Relaxed structures from a DFT study of Ag on Co's site at the prismatic ⟨a⟩ edge dislocation in Co (P63/mmc)

They can include metastable forms and reference structures, such as a clean host or a free molecule. Learned potentials proposed many of the starting structures, and made any amorphous part.

The defect in the dipole's cell (AgCo647, net moment 1071 μB), relaxed in RPBE with the first 418 atoms held:
648
Lattice="34.2018 0 0 1.196 26.1624 0 0 0 8.156" pbc="T T T"
Co 17.907 1.325 0.001
Co 15.282 1.448 0.001
Co 33.582 1.363 0.001
Co 2.027 1.491 0.001
Co 4.681 1.609 0.001
Co 12.645 1.569 0.001
Co 7.336 1.68 0.001
Co 10.004 1.654 0.001
Co 19.279 3.416 0.001
Co 32.184 3.433 0.001
Co 0.604 3.548 0.001
Co 16.681 3.523 0.001
Co 14.055 3.643 0.001
Co 3.256 3.677 0.001
Co 5.948 3.788 0.001
Co 8.689 3.794 0.001
Co 11.393 3.764 0.001
Co 20.625 5.539 0.001
Co 23.17 5.476 0.001
Co 25.712 5.454 0
Co 28.258 5.478 0
Co 30.814 5.542 0
Co 18.069 5.632 0.001
Co 33.387 5.639 0
Co 15.489 5.74 0.001
Co 1.791 5.756 0
Co 4.462 5.893 0
Co 12.86 5.859 0.001
Co 7.307 5.96 0.001
Co 10.089 5.976 0.001
Co 24.451 7.643 0
Co 26.961 7.641 0
Co 21.945 7.691 0.001
Co 29.471 7.686 0
Co 19.448 7.778 0.001
Co 31.973 7.774 0
Co 16.964 7.889 0.001
Co 34.456 7.896 0.001
Co 14.511 8.026 0.001
Co 2.693 8.055 0.001
Co 12.108 8.194 0.001
Co 5.075 8.252 0.001
Co 7.418 8.374 0.002
Co 9.756 8.363 0.001
Co 25.699 9.824 0
Co 28.177 9.848 0
Co 20.755 9.941 0.001
Co 23.222 9.857 0
Co 30.647 9.928 0
Co 33.101 10.05 0.001
Co 18.301 10.056 0.001
Co 1.332 10.203 0.001
Co 15.864 10.191 0.001
Co 13.442 10.341 0.001
Co 3.75 10.373 0.001
Co 6.172 10.517 0.001
Co 11.025 10.488 0.001
Co 8.597 10.565 0.001
Co 19.579 12.227 0.001
Co 17.148 12.363 0.001
Co 34.24 12.359 0.001
Co 2.466 12.515 0.001
Co 14.72 12.501 0.001
Co 4.905 12.645 0.001
Co 12.286 12.629 0.001
Co 7.365 12.718 0.001
Co 9.833 12.71 0.001
Co 18.404 14.535 0.001
Co 1.202 14.665 0.001
Co 15.973 14.668 0.001
Co 3.648 14.791 0.001
Co 13.531 14.785 0.001
Co 6.114 14.875 0.001
Co 8.594 14.902 0.001
Co 11.071 14.87 0.001
Co 17.246 16.829 0.001
Co 2.369 16.935 0.001
Co 14.794 16.94 0.001
Co 4.845 17.024 0.001
Co 12.322 17.026 0.001
Co 7.337 17.072 0.001
Co 9.833 17.072 0.001
Co 16.109 19.079 0.001
Co 3.535 19.158 0.001
Co 6.054 19.223 0.001
Co 8.577 19.248 0.001
Co 11.097 19.229 0.001
Co 13.61 19.169 0.001
Co 4.732 21.344 0.001
Co 14.95 21.284 0.001
Co 7.291 21.399 0.001
Co 9.845 21.406 0.001
Co 12.396 21.365 0.001
Co 3.377 23.429 0.001
Co 16.319 23.366 0.001
Co 5.975 23.517 0.001
Co 11.141 23.542 0.001
Co 13.726 23.47 0.001
Co 8.561 23.56 0.001
Co 17.711 25.425 0.001
Co 1.986 25.481 0.001
Co 15.089 25.548 0.001
Co 4.62 25.599 0.001
Co 12.473 25.646 0.001
Co 7.243 25.683 0.001
Co 9.857 25.705 0.001
Co 16.566 0.744 2.04
Co 0.731 0.806 2.04
Co 3.376 0.924 2.04
Co 13.939 0.867 2.04
Co 6.025 1.021 2.04
Co 8.662 1.047 2.04
Co 11.309 0.97 2.04
Co 20.552 2.698 2.04
Co 30.901 2.732 2.04
Co 17.96 2.802 2.04
Co 33.513 2.845 2.04
Co 15.352 2.922 2.04
Co 1.942 2.969 2.04
Co 12.724 3.042 2.04
Co 4.597 3.087 2.04
Co 10.064 3.137 2.04
Co 7.308 3.195 2.04
Co 21.884 4.802 2.04
Co 24.435 4.759 2.039
Co 26.988 4.764 2.04
Co 29.547 4.817 2.04
Co 19.329 4.884 2.04
Co 32.116 4.905 2.04
Co 0.498 5.011 2.04
Co 16.766 4.986 2.04
Co 3.113 5.12 2.04
Co 14.178 5.092 2.04
Co 5.794 5.2 2.04
Co 8.76 5.176 2.04
Co 11.54 5.184 2.04
Co 23.183 6.936 2.039
Co 25.704 6.915 2.039
Co 28.227 6.94 2.039
Co 20.671 6.998 2.04
Co 30.746 7.003 2.039
Co 18.172 7.089 2.04
Co 33.251 7.098 2.04
Co 1.523 7.213 2.04
Co 15.695 7.195 2.04
Co 3.937 7.349 2.04
Co 13.263 7.314 2.04
Co 10.896 7.438 2.04
Co 6.281 7.463 2.041
Co 8.582 7.479 2.041
Co 21.96 9.141 2.04
Co 24.448 9.093 2.039
Co 26.944 9.091 2.039
Co 29.437 9.137 2.039
Co 19.489 9.227 2.04
Co 31.914 9.225 2.04
Co 17.037 9.339 2.04
Co 34.367 9.346 2.04
Co 2.593 9.495 2.04
Co 14.605 9.47 2.04
Co 12.192 9.616 2.04
Co 5.001 9.655 2.04
Co 9.791 9.741 2.04
Co 7.399 9.761 2.041
Co 20.752 11.383 2.04
Co 18.31 11.501 2.04
Co 33.081 11.494 2.04
Co 1.31 11.644 2.04
Co 15.879 11.634 2.04
Co 3.734 11.798 2.04
Co 13.454 11.774 2.04
Co 6.161 11.919 2.04
Co 11.028 11.897 2.04
Co 8.596 11.958 2.04
Co 17.136 13.806 2.04
Co 14.705 13.942 2.04
Co 2.472 13.952 2.04
Co 4.911 14.076 2.04
Co 7.362 14.142 2.04
Co 9.819 14.136 2.04
Co 12.267 14.062 2.04
Co 15.982 16.112 2.04
Co 3.635 16.233 2.04
Co 13.528 16.227 2.04
Co 6.105 16.314 2.04
Co 8.584 16.34 2.04
Co 11.061 16.309 2.04
Co 14.834 18.39 2.04
Co 4.811 18.475 2.04
Co 7.321 18.523 2.04
Co 9.83 18.522 2.04
Co 12.336 18.475 2.04
Co 16.21 20.536 2.04
Co 3.465 20.619 2.04
Co 13.654 20.628 2.04
Co 6.022 20.685 2.04
Co 8.568 20.71 2.04
Co 11.11 20.689 2.04
Co 4.695 22.818 2.04
Co 12.416 22.836 2.04
Co 14.999 22.752 2.04
Co 7.276 22.873 2.04
Co 9.846 22.879 2.04
Co 16.37 24.843 2.04
Co 3.33 24.912 2.04
Co 5.953 25.005 2.04
Co 8.555 25.049 2.04
Co 11.148 25.03 2.04
Co 13.756 24.95 2.04
Co 17.907 1.325 4.079
Co 15.282 1.448 4.079
Co 33.582 1.363 4.079
Co 2.027 1.491 4.079
Co 4.681 1.609 4.079
Co 12.645 1.569 4.079
Co 7.336 1.68 4.079
Co 10.004 1.654 4.079
Co 19.279 3.416 4.079
Co 32.184 3.433 4.079
Co 0.604 3.548 4.078
Co 16.681 3.523 4.079
Co 14.055 3.643 4.079
Co 3.256 3.677 4.079
Co 5.948 3.788 4.079
Co 8.689 3.794 4.079
Co 11.393 3.764 4.079
Co 20.625 5.539 4.079
Co 23.17 5.476 4.079
Co 25.712 5.454 4.078
Co 28.258 5.478 4.078
Co 30.814 5.542 4.078
Co 18.069 5.632 4.079
Co 33.387 5.639 4.078
Co 15.489 5.74 4.079
Co 1.791 5.756 4.078
Co 4.462 5.893 4.078
Co 12.86 5.859 4.079
Co 7.307 5.96 4.079
Co 10.089 5.976 4.079
Co 24.451 7.643 4.078
Co 26.961 7.641 4.078
Co 21.945 7.691 4.079
Co 29.471 7.686 4.078
Co 19.448 7.778 4.079
Co 31.973 7.774 4.078
Co 16.964 7.889 4.079
Co 34.456 7.897 4.079
Co 14.511 8.026 4.079
Co 2.693 8.055 4.079
Co 12.108 8.194 4.079
Co 5.075 8.252 4.079
Co 7.418 8.374 4.08
Co 9.756 8.363 4.079
Co 25.699 9.824 4.078
Co 28.177 9.848 4.078
Co 20.755 9.941 4.079
Co 23.222 9.857 4.078
Co 30.647 9.928 4.078
Co 33.101 10.05 4.079
Co 18.301 10.056 4.079
Co 1.332 10.203 4.079
Co 15.864 10.191 4.079
Co 13.442 10.341 4.079
Co 3.75 10.373 4.079
Co 6.172 10.517 4.079
Co 11.025 10.488 4.079
Co 8.597 10.565 4.079
Co 19.579 12.227 4.079
Co 17.148 12.363 4.079
Co 34.24 12.359 4.079
Co 2.466 12.515 4.079
Co 14.72 12.501 4.079
Co 4.905 12.645 4.079
Co 12.286 12.629 4.079
Co 7.365 12.718 4.079
Co 9.833 12.71 4.079
Co 18.404 14.535 4.079
Co 1.202 14.665 4.079
Co 15.973 14.668 4.079
Co 3.648 14.791 4.079
Co 13.531 14.785 4.079
Co 6.114 14.875 4.079
Co 8.594 14.902 4.079
Co 11.071 14.87 4.079
Co 17.246 16.829 4.079
Co 2.369 16.935 4.079
Co 14.794 16.94 4.079
Co 4.845 17.024 4.079
Co 12.322 17.026 4.079
Co 7.337 17.072 4.079
Co 9.833 17.072 4.079
Co 16.109 19.079 4.079
Co 3.535 19.158 4.079
Co 6.054 19.223 4.079
Co 8.577 19.248 4.079
Co 11.097 19.229 4.079
Co 13.61 19.169 4.079
Co 4.732 21.344 4.079
Co 14.95 21.284 4.079
Co 7.291 21.399 4.079
Co 9.845 21.406 4.079
Co 12.396 21.365 4.079
Co 3.377 23.429 4.079
Co 16.319 23.366 4.079
Co 5.975 23.517 4.079
Co 11.141 23.542 4.079
Co 13.726 23.47 4.079
Co 8.561 23.56 4.079
Co 17.711 25.425 4.079
Co 1.986 25.481 4.079
Co 15.089 25.548 4.079
Co 4.62 25.599 4.079
Co 12.473 25.646 4.079
Co 7.243 25.683 4.079
Co 9.857 25.705 4.079
Co 16.566 0.744 6.118
Co 0.731 0.806 6.118
Co 3.376 0.924 6.118
Co 13.939 0.867 6.118
Co 6.025 1.021 6.118
Co 8.662 1.047 6.118
Co 11.309 0.97 6.118
Co 20.552 2.698 6.118
Co 30.901 2.732 6.118
Co 17.96 2.802 6.118
Co 33.513 2.845 6.118
Co 15.352 2.922 6.118
Co 1.942 2.969 6.118
Co 12.724 3.042 6.118
Co 4.597 3.087 6.118
Co 10.064 3.137 6.118
Co 7.308 3.195 6.118
Co 21.884 4.802 6.118
Co 24.435 4.759 6.117
Co 26.988 4.764 6.118
Co 29.547 4.817 6.118
Co 19.329 4.884 6.118
Co 32.116 4.905 6.118
Co 0.498 5.011 6.118
Co 16.766 4.986 6.118
Co 3.113 5.12 6.118
Co 14.178 5.092 6.118
Co 5.794 5.2 6.118
Co 8.76 5.176 6.118
Co 11.54 5.184 6.118
Co 23.183 6.936 6.117
Co 25.704 6.915 6.117
Co 28.227 6.94 6.117
Co 20.671 6.998 6.118
Co 30.746 7.003 6.117
Co 18.172 7.089 6.118
Co 33.251 7.098 6.118
Co 1.523 7.213 6.118
Co 15.695 7.195 6.118
Co 3.937 7.349 6.118
Co 13.263 7.314 6.118
Co 10.896 7.438 6.118
Co 6.281 7.463 6.119
Co 8.582 7.479 6.119
Co 21.96 9.141 6.118
Co 24.448 9.093 6.117
Co 26.944 9.091 6.117
Co 29.437 9.137 6.117
Co 19.489 9.227 6.118
Co 31.914 9.225 6.118
Co 17.037 9.339 6.118
Co 34.367 9.346 6.118
Co 2.593 9.495 6.118
Co 14.605 9.47 6.118
Co 12.192 9.616 6.118
Co 5.001 9.655 6.118
Co 9.791 9.741 6.118
Co 7.399 9.761 6.119
Co 20.752 11.383 6.118
Co 18.31 11.501 6.118
Co 33.081 11.494 6.118
Co 1.31 11.644 6.118
Co 15.879 11.634 6.118
Co 3.734 11.798 6.118
Co 13.454 11.774 6.118
Co 6.161 11.919 6.118
Co 11.028 11.897 6.118
Co 8.596 11.958 6.118
Co 17.136 13.806 6.118
Co 14.705 13.942 6.118
Co 2.472 13.952 6.118
Co 4.911 14.076 6.118
Co 7.362 14.142 6.118
Co 9.819 14.136 6.118
Co 12.267 14.062 6.118
Co 15.982 16.112 6.118
Co 3.635 16.233 6.118
Co 13.528 16.227 6.118
Co 6.105 16.314 6.118
Co 8.584 16.34 6.118
Co 11.061 16.309 6.118
Co 14.834 18.39 6.118
Co 4.811 18.475 6.118
Co 7.321 18.523 6.118
Co 9.83 18.522 6.118
Co 12.336 18.475 6.118
Co 16.21 20.536 6.118
Co 3.465 20.619 6.118
Co 13.654 20.628 6.118
Co 6.022 20.685 6.118
Co 8.568 20.71 6.118
Co 11.11 20.689 6.118
Co 4.695 22.818 6.118
Co 12.416 22.836 6.118
Co 14.999 22.752 6.118
Co 7.276 22.873 6.118
Co 9.846 22.879 6.118
Co 16.37 24.843 6.118
Co 3.33 24.912 6.118
Co 5.953 25.005 6.118
Co 8.555 25.049 6.118
Co 11.148 25.03 6.118
Co 13.756 24.95 6.118
Co 23.136 1.123 0.001
Co 25.721 1.091 0.001
Co 28.31 1.135 0.001
Co 20.512 1.229 0
Co 30.949 1.253 0
Co 21.868 3.328 0.001
Co 24.436 3.279 0
Co 26.999 3.283 0
Co 29.575 3.337 0
Co 24.463 12.03 0
Co 26.92 12.018 0
Co 22.016 12.109 0.001
Co 29.372 12.079 0
Co 31.811 12.203 0
Co 23.256 14.276 0.001
Co 20.83 14.398 0.001
Co 30.553 14.354 0.001
Co 32.976 14.51 0.001
Co 24.501 16.435 0.003
Co 29.292 16.495 0.002
Co 22.096 16.561 0
Co 19.681 16.698 0.001
Co 31.7 16.658 -0.001
Co 34.123 16.809 0.001
Co 23.405 18.729 0.004
Co 30.375 18.795 0.005
Co 21.023 18.855 0.002
Co 32.78 18.943 0.002
Co 18.583 18.968 0.001
Co 1.042 19.061 0.001
Co 22.636 20.984 0
Co 31.225 21.037 0.002
Co 20.057 21.078 0.001
Co 17.5 21.183 0.001
Co 33.806 21.152 0.001
Co 2.171 21.259 0.001
Co 26.93 22.81 0.028
Co 21.501 23.149 0
Co 32.364 23.203 0
Co 18.905 23.255 0.001
Co 34.976 23.321 0.001
Co 25.617 25.071 0
Co 28.225 25.081 0
Co 22.935 25.22 0.001
Co 30.915 25.246 0.001
Co 20.318 25.317 0
Co 33.556 25.364 0.001
Co 24.42 0.441 2.04
Co 21.789 0.538 2.04
Co 27.025 0.453 2.04
Co 19.179 0.63 2.04
Co 29.666 0.573 2.04
Co 32.296 0.685 2.04
Co 23.143 2.618 2.04
Co 25.717 2.592 2.04
Co 28.296 2.635 2.04
Co 23.21 11.298 2.039
Co 25.686 11.262 2.039
Co 28.168 11.285 2.039
Co 30.636 11.366 2.039
Co 26.918 13.441 2.039
Co 22 13.545 2.04
Co 24.448 13.455 2.039
Co 29.382 13.506 2.039
Co 31.821 13.64 2.04
Co 19.566 13.67 2.04
Co 34.248 13.797 2.04
Co 25.691 15.593 2.039
Co 28.124 15.627 2.039
Co 23.266 15.694 2.04
Co 20.847 15.835 2.04
Co 30.544 15.78 2.039
Co 18.421 15.978 2.04
Co 32.96 15.95 2.04
Co 1.188 16.105 2.04
Co 26.891 17.726 2.039
Co 24.553 17.828 2.039
Co 29.233 17.899 2.04
Co 22.186 17.99 2.04
Co 19.774 18.143 2.04
Co 31.615 18.096 2.04
Co 17.315 18.275 2.04
Co 34.045 18.256 2.04
Co 2.317 18.383 2.04
Co 23.986 20.196 2.04
Co 21.349 20.306 2.04
Ag 26.937 20.283 2.039
Co 29.902 20.264 2.04
Co 18.76 20.42 2.04
Co 32.526 20.395 2.04
Co 35.11 20.516 2.04
Co 22.798 22.422 2.04
Co 25.4 22.432 2.04
Co 28.461 22.448 2.04
Co 20.184 22.527 2.04
Co 31.075 22.488 2.04
Co 17.586 22.645 2.04
Co 33.694 22.611 2.04
Co 2.1 22.728 2.04
Co 26.923 24.443 2.04
Co 24.224 24.542 2.04
Co 21.599 24.615 2.04
Co 29.625 24.573 2.04
Co 18.983 24.725 2.04
Co 32.268 24.677 2.04
Co 34.902 24.799 2.04
Co 23.136 1.123 4.079
Co 25.721 1.091 4.079
Co 28.31 1.135 4.079
Co 20.512 1.229 4.08
Co 30.949 1.253 4.08
Co 21.868 3.328 4.079
Co 24.437 3.28 4.079
Co 26.999 3.283 4.079
Co 29.576 3.337 4.079
Co 24.463 12.03 4.079
Co 26.92 12.018 4.078
Co 22.016 12.109 4.079
Co 29.372 12.079 4.079
Co 31.811 12.203 4.079
Co 25.688 14.205 4.08
Co 28.125 14.234 4.08
Co 23.256 14.276 4.078
Co 20.83 14.398 4.079
Co 30.553 14.354 4.078
Co 32.976 14.51 4.079
Co 24.501 16.435 4.076
Co 26.895 16.386 4.085
Co 29.292 16.495 4.077
Co 22.096 16.562 4.08
Co 19.681 16.698 4.079
Co 31.699 16.658 4.08
Co 34.123 16.809 4.079
Co 23.405 18.729 4.075
Co 25.731 18.665 4.11
Co 28.037 18.68 4.109
Co 30.375 18.795 4.074
Co 21.023 18.855 4.078
Co 32.78 18.943 4.078
Co 18.583 18.968 4.079
Co 1.042 19.061 4.079
Co 28.648 20.949 4.115
Co 22.636 20.984 4.08
Co 25.215 20.951 4.111
Co 31.225 21.037 4.079
Co 20.057 21.078 4.079
Co 17.5 21.183 4.079
Co 33.806 21.152 4.079
Co 2.171 21.259 4.079
Co 26.93 22.81 4.052
Co 21.501 23.149 4.08
Co 24.115 23.067 4.09
Co 29.737 23.089 4.09
Co 32.364 23.203 4.08
Co 18.905 23.255 4.079
Co 34.976 23.321 4.079
Co 25.617 25.071 4.08
Co 28.225 25.081 4.08
Co 22.935 25.219 4.079
Co 30.915 25.246 4.079
Co 20.318 25.317 4.08
Co 33.556 25.364 4.079
Co 24.423 0.434 6.118
Co 27.024 0.447 6.118
Co 21.797 0.527 6.118
Co 19.182 0.628 6.118
Co 29.658 0.563 6.118
Co 32.294 0.683 6.118
Co 23.143 2.615 6.118
Co 25.717 2.589 6.118
Co 28.296 2.632 6.118
Co 23.211 11.298 6.117
Co 25.687 11.263 6.117
Co 28.168 11.286 6.117
Co 30.635 11.367 6.117
Co 26.918 13.444 6.117
Co 22 13.544 6.118
Co 24.45 13.459 6.117
Co 29.38 13.511 6.117
Co 31.821 13.639 6.118
Co 19.566 13.67 6.118
Co 34.248 13.797 6.118
Co 25.694 15.604 6.117
Co 28.122 15.639 6.117
Co 23.264 15.69 6.118
Co 20.846 15.834 6.118
Co 30.546 15.776 6.117
Co 32.961 15.949 6.118
Co 18.421 15.978 6.118
Co 1.188 16.105 6.118
Co 24.543 17.81 6.117
Co 26.892 17.801 6.117
Co 29.244 17.888 6.117
Co 22.184 17.991 6.118
Co 19.773 18.143 6.118
Co 31.616 18.097 6.118
Co 17.315 18.275 6.118
Co 34.045 18.256 6.118
Co 2.317 18.383 6.118
Co 24.024 20.167 6.118
Co 29.888 20.239 6.118
Co 21.353 20.305 6.118
Co 26.934 20.283 6.118
Co 18.762 20.42 6.118
Co 32.524 20.394 6.118
Co 35.109 20.517 6.118
Co 22.816 22.411 6.118
Co 25.503 22.359 6.118
Co 28.366 22.373 6.118
Co 20.19 22.526 6.118
Co 31.059 22.48 6.118
Co 17.587 22.645 6.118
Co 33.69 22.61 6.118
Co 2.099 22.728 6.118
Co 26.925 24.424 6.118
Co 24.238 24.523 6.118
Co 21.606 24.61 6.118
Co 29.612 24.554 6.118
Co 18.985 24.724 6.118
Co 32.262 24.673 6.118
Co 34.9 24.799 6.118
Co 26.895 16.386 8.15
Co 25.731 18.666 8.123
Co 28.037 18.68 8.125
Co 28.648 20.95 8.12
Co 25.214 20.951 8.124
Co 24.115 23.067 8.146
Co 29.737 23.089 8.147
Co 25.688 14.205 8.155
Co 28.125 14.234 8.155
